Relaxed crystal structures

RuZn (P-6m2), relaxed in r2SCAN:
{"group": "P-6m2", "cell": {"a": 2.722, "c": 4.294}, "sites": [["Ru", "1a", 0, 0, 0], ["Zn", "1d", "1/3", "2/3", 0.5]]}
